Relaxed point defects in SnTaO3 (C2)

Each is one defect in a periodic cell, named by the atoms that it adds and removes. Nearby atoms may have rearranged, and its site needn't be the most stable one. Unless it was free, the lattice is the bulk crystal's, which may come from another functional.

One interstitial S atom (O36SSn12Ta12, charge -2), loosely relaxed in r2SCAN:
61
Lattice="6.9173 0 -6.8711 6.3394 -4.5923 6.8472 -5.3027 -9.1845 0.0096" pbc="T T T"
O 8.368 -1.684 -4.863
O 1.866 -8.768 -4.693
O 4.571 -8.274 -4.616
O 4.402 -4.383 -4.584
O 7.131 -3.759 -4.625
O 4.101 -1.552 -4.552
O 1.422 -6.098 -4.548
Ta 3.423 -9.38 -3.523
Ta 8.692 -3.244 -3.513
Ta -1.788 -9.166 -3.398
Ta 6.06 -7.805 -3.417
Ta 0.862 -7.65 -3.437
Ta 6 -4.702 -3.431
Ta 0.861 -4.564 -3.412
Ta 3.466 -3.025 -3.394
O 2.41 -8.17 -2.368
O 2.912 -10.891 -2.3
O -0.182 -8.926 -2.255
O 7.656 -8.108 -2.317
O 5.528 -6.261 -2.289
O 0.348 -6.149 -2.254
O 7.586 -4.404 -2.273
O 5.034 -3.428 -2.319
O 2.952 -1.532 -2.289
O 4.956 -8.901 -2.204
O 2.457 -4.349 -2.244
O 10.057 -3.875 -2.183
Sn 7.968 -10.756 -0.08
Sn 2.681 -10.745 -0.064
Sn 8.033 -4.592 -0.082
Sn -5.097 -9.177 -0.002
Sn 5.307 -9.166 -0.02
Sn 0.107 -9.08 -0.021
Sn 10.542 -9.073 0.012
Sn -0.057 -6.064 0.024
Sn 10.735 -6.05 -0.044
Sn 2.682 -4.695 0.01
Sn 5.377 -6.163 0.072
Sn 2.987 -1.702 0.396
O 5.768 -3.802 2.115
O 2.322 -10.789 2.24
O 0.326 -8.871 2.218
O 8.304 -4.37 2.206
O 5.597 -12.539 2.344
O 5.576 -8.979 2.274
O 2.959 -8.078 2.312
O -0.452 -6.285 2.263
O 5.011 -6.218 2.296
O 2.791 -4.612 2.25
O 8.187 -7.89 2.368
S -1.376 -11.142 2.888
Ta 1.846 -12.366 3.329
Ta 1.859 -9.22 3.425
Ta 4.527 -7.738 3.438
Ta 4.44 -4.577 3.405
O 3.412 -12.623 4.502
O 1.388 -10.795 4.545
O 3.454 -8.956 4.61
O 6.096 -8.058 4.573
O 4.075 -6.209 4.579
O 6.014 -4.228 4.574

One interstitial S atom (O36SSn12Ta12), loosely relaxed in r2SCAN:
61
Lattice="6.9173 0 -6.8711 6.3394 -4.5923 6.8472 -5.3027 -9.1845 0.0096" pbc="T T T"
O 1.832 -9.008 -4.561
O 1.311 -6.219 -4.561
O 4.502 -4.393 -4.623
O 4.011 -1.625 -4.565
O 4.546 -8.038 -4.499
O 7.168 -3.407 -4.522
Ta 3.469 -9.204 -3.407
Ta 0.782 -7.747 -3.4
Ta 6.142 -7.704 -3.375
Ta 0.799 -4.639 -3.422
Ta 6.118 -4.603 -3.433
Ta 3.446 -3.153 -3.43
Ta 8.786 -3.128 -3.44
O 2.382 -8.051 -2.312
O 7.734 -8.061 -2.328
O 0.267 -6.192 -2.26
O 2.403 -4.404 -2.251
O 7.731 -4.366 -2.264
O 4.994 -3.521 -2.321
O 10.359 -3.496 -2.316
O 2.903 -1.626 -2.3
O 3.134 -10.788 -2.237
O -0.332 -8.872 -2.222
O 5.099 -8.941 -2.226
O 5.616 -6.175 -2.248
S 0.853 -10.871 -0.26
Sn 7.96 -10.775 -0.018
Sn 10.578 -9.214 -0.013
Sn 5.478 -9.062 0.003
Sn 10.563 -6.239 -0.008
Sn 5.334 -6.072 0.023
Sn -0.039 -6.023 0.01
Sn 8.049 -4.715 -0.003
Sn 13.119 -4.637 0.014
Sn 2.645 -4.537 0.002
Sn 2.416 -1.515 -0.013
Sn 3.199 -10.995 0.079
Sn -0.501 -8.934 0.085
O 5.56 -12.68 2.284
O -2.96 -10.773 2.271
O 5.53 -8.993 2.255
O 0.219 -8.95 2.258
O 8.208 -8.077 2.301
O 2.906 -8.047 2.298
O -0.27 -6.176 2.312
O 5.032 -6.217 2.29
O 2.893 -4.379 2.258
O 8.166 -4.425 2.257
O 2.526 -10.829 2.366
O 5.568 -3.482 2.352
Ta 1.841 -9.239 3.358
Ta 4.481 -7.75 3.438
Ta 4.508 -4.647 3.445
Ta 9.778 -4.636 3.402
Ta 1.838 -12.33 3.457
O 6.071 -8.063 4.537
O 3.397 -12.686 4.565
O 1.248 -10.797 4.555
O 3.441 -9.007 4.578
O 3.944 -6.23 4.578
O 6.098 -4.427 4.628

One interstitial S atom (O36SSn12Ta12, charge +2), loosely relaxed in r2SCAN:
61
Lattice="6.9173 0 -6.8711 6.3394 -4.5923 6.8472 -5.3027 -9.1845 0.0096" pbc="T T T"
Sn 4.234 -4.557 -6.769
O 1.799 -8.874 -4.62
O 7.117 -3.576 -4.596
O 4.538 -8.1 -4.533
O 1.321 -6.118 -4.516
O 4.462 -4.427 -4.545
O 4.091 -1.65 -4.484
Ta 8.694 -3.108 -3.564
Ta 3.534 -0.057 -3.531
Ta 3.42 -9.231 -3.441
Ta 6.131 -7.828 -3.43
Ta 0.804 -7.651 -3.397
Ta 6.1 -4.698 -3.405
Ta 0.789 -4.563 -3.309
Ta 3.475 -3.172 -3.294
O 10.302 -3.397 -2.466
O 2.739 -1.595 -2.376
O 2.901 -10.809 -2.259
O 5.049 -9.044 -2.256
O -0.249 -8.94 -2.259
O 2.36 -8.037 -2.302
O 5.631 -6.28 -2.255
O 7.722 -4.387 -2.279
O 5.054 -3.54 -2.255
O 7.677 -8.157 -2.249
O 0.254 -6.151 -2.211
O 2.402 -4.343 -2.042
Sn 2.143 -0.685 -0.573
Sn 0.463 -9.061 -0.056
Sn 10.472 -6.174 -0.099
Sn 7.973 -4.518 -0.076
Sn 2.868 -10.735 -0.021
Sn 7.939 -10.557 0.047
Sn 5.38 -9.163 0.014
Sn 5.486 -6.226 -0.002
Sn 2.691 -5.217 0.047
Sn 7.454 -13.457 0.098
Sn -0.132 -6.173 0.074
S 4.149 -1.614 0.322
O 2.906 -4.317 2.08
O 2.082 -1.567 2.239
O 5.578 -12.593 2.272
O 0.353 -8.934 2.263
O 5.564 -8.922 2.314
O -0.299 -6.261 2.301
O 5.035 -6.155 2.277
O 8.25 -4.326 2.264
O 5.655 -3.43 2.324
O 2.463 -10.796 2.37
O 8.259 -8.079 2.423
O 2.934 -8.014 2.356
Ta 4.49 -4.551 3.363
Ta 1.874 -12.324 3.492
Ta 1.906 -9.22 3.481
Ta 4.505 -7.663 3.457
O 6.079 -7.946 4.597
O 3.925 -6.11 4.569
O 6.033 -4.326 4.627
O 3.419 -12.861 4.703
O 1.421 -10.808 4.668
O 3.493 -8.906 4.662

One interstitial S atom (O36SSn12Ta12, charge -1, atomic moments summing to 0.6 μB), loosely relaxed in r2SCAN:
61
Lattice="6.9173 0 -6.8711 6.3394 -4.5923 6.8472 -5.3027 -9.1845 0.0096" pbc="T T T"
O 1.854 -8.839 -4.679
O 4.623 -8.255 -4.652
O 4.397 -4.351 -4.596
O 7.127 -3.664 -4.614
O 4.052 -1.558 -4.574
O 1.414 -6.128 -4.546
Ta 3.466 -9.361 -3.59
Ta 8.711 -3.238 -3.517
Ta -1.8 -9.164 -3.407
Ta 6.081 -7.758 -3.418
Ta 0.871 -7.672 -3.412
Ta 5.995 -4.655 -3.445
Ta 0.858 -4.588 -3.411
Ta 3.438 -3.012 -3.372
O 2.918 -10.863 -2.378
O 2.451 -8.16 -2.406
O 7.662 -8.097 -2.313
O 5.54 -6.22 -2.298
O 7.573 -4.365 -2.282
O 5.014 -3.415 -2.311
O 2.94 -1.513 -2.285
O -0.193 -8.918 -2.237
O 4.965 -8.865 -2.229
O 0.352 -6.171 -2.238
O 2.449 -4.356 -2.226
O 10.018 -3.938 -2.181
Sn 2.674 -10.706 -0.079
Sn 7.912 -10.67 -0.079
Sn 7.964 -4.566 -0.091
Sn 7.727 -13.629 0.027
Sn 5.292 -9.136 -0.031
Sn 10.524 -9.118 0.023
Sn 0.16 -9.013 -0.016
Sn 10.524 -6.116 -0.046
Sn -0.048 -6.045 0.026
Sn 2.716 -4.783 -0.019
Sn 5.373 -6.149 0.076
Sn 3.391 -1.921 0.593
O 1.663 -1.666 1.86
O 5.77 -3.865 2.103
O 2.264 -10.796 2.22
O 0.341 -8.834 2.218
O 2.809 -4.577 2.221
O 8.305 -4.34 2.186
O 5.637 -12.594 2.318
O 5.58 -8.999 2.268
O 2.975 -8.121 2.31
O 4.988 -6.25 2.296
O -0.421 -6.232 2.256
O 8.173 -7.908 2.377
S -1.261 -11.174 3.033
Ta 1.828 -12.369 3.33
Ta 1.855 -9.227 3.431
Ta 4.53 -7.771 3.449
Ta 4.438 -4.623 3.413
O 3.403 -12.61 4.478
O 1.411 -10.794 4.57
O 3.443 -8.96 4.632
O 6.09 -8.1 4.584
O 4.083 -6.239 4.596
O 5.989 -4.222 4.583

One interstitial S atom (O36SSn12Ta12, charge +1, atomic moments summing to 0.6 μB), loosely relaxed in r2SCAN:
61
Lattice="6.9173 0 -6.8711 6.3394 -4.5923 6.8472 -5.3027 -9.1845 0.0096" pbc="T T T"
O 1.849 -8.998 -4.577
O 1.317 -6.227 -4.564
O 4.497 -4.384 -4.636
O 3.993 -1.621 -4.578
O 4.564 -8.06 -4.522
O 7.174 -3.421 -4.523
Ta 3.48 -9.209 -3.416
Ta 0.794 -7.754 -3.396
Ta 6.142 -7.702 -3.388
Ta 0.799 -4.65 -3.424
Ta 6.107 -4.604 -3.44
Ta 3.435 -3.154 -3.436
Ta 8.782 -3.131 -3.427
Ta 3.444 -0.043 -3.44
O 2.393 -8.064 -2.312
O 7.725 -8.058 -2.325
O 0.27 -6.207 -2.257
O 5.613 -6.178 -2.253
O 4.979 -3.527 -2.329
O 10.354 -3.496 -2.308
O 2.897 -1.625 -2.297
O 3.117 -10.781 -2.235
O -0.306 -8.911 -2.219
O 5.103 -8.941 -2.228
O 2.397 -4.403 -2.248
O 7.706 -4.345 -2.239
S 0.792 -11.023 -0.221
Sn 7.98 -10.754 -0.01
Sn 10.564 -9.196 -0.016
Sn 5.543 -9.034 -0.008
Sn 10.649 -6.224 0.002
Sn 5.269 -6.074 0.014
Sn -0.054 -6.029 0.004
Sn 7.979 -4.716 0
Sn 2.609 -4.583 0.011
Sn 13.147 -4.573 0.013
Sn 2.39 -1.582 -0.022
Sn 3.157 -10.858 0.081
Sn -0.477 -8.969 0.083
O 5.535 -8.988 2.244
O 0.24 -8.939 2.242
O 8.175 -4.393 2.241
O 5.57 -12.684 2.295
O -2.957 -10.787 2.269
O 8.202 -8.088 2.294
O 2.918 -8.048 2.299
O -0.28 -6.174 2.299
O 5.028 -6.21 2.286
O 2.891 -4.383 2.264
O 2.51 -10.811 2.352
O 5.573 -3.481 2.36
Ta 1.849 -9.227 3.372
Ta 4.492 -7.746 3.436
Ta 1.842 -12.319 3.461
Ta 4.508 -4.641 3.45
O 6.072 -8.08 4.541
O 3.408 -12.68 4.562
O 1.267 -10.786 4.567
O 3.443 -8.991 4.59
O 3.971 -6.226 4.594
O 6.106 -4.408 4.636
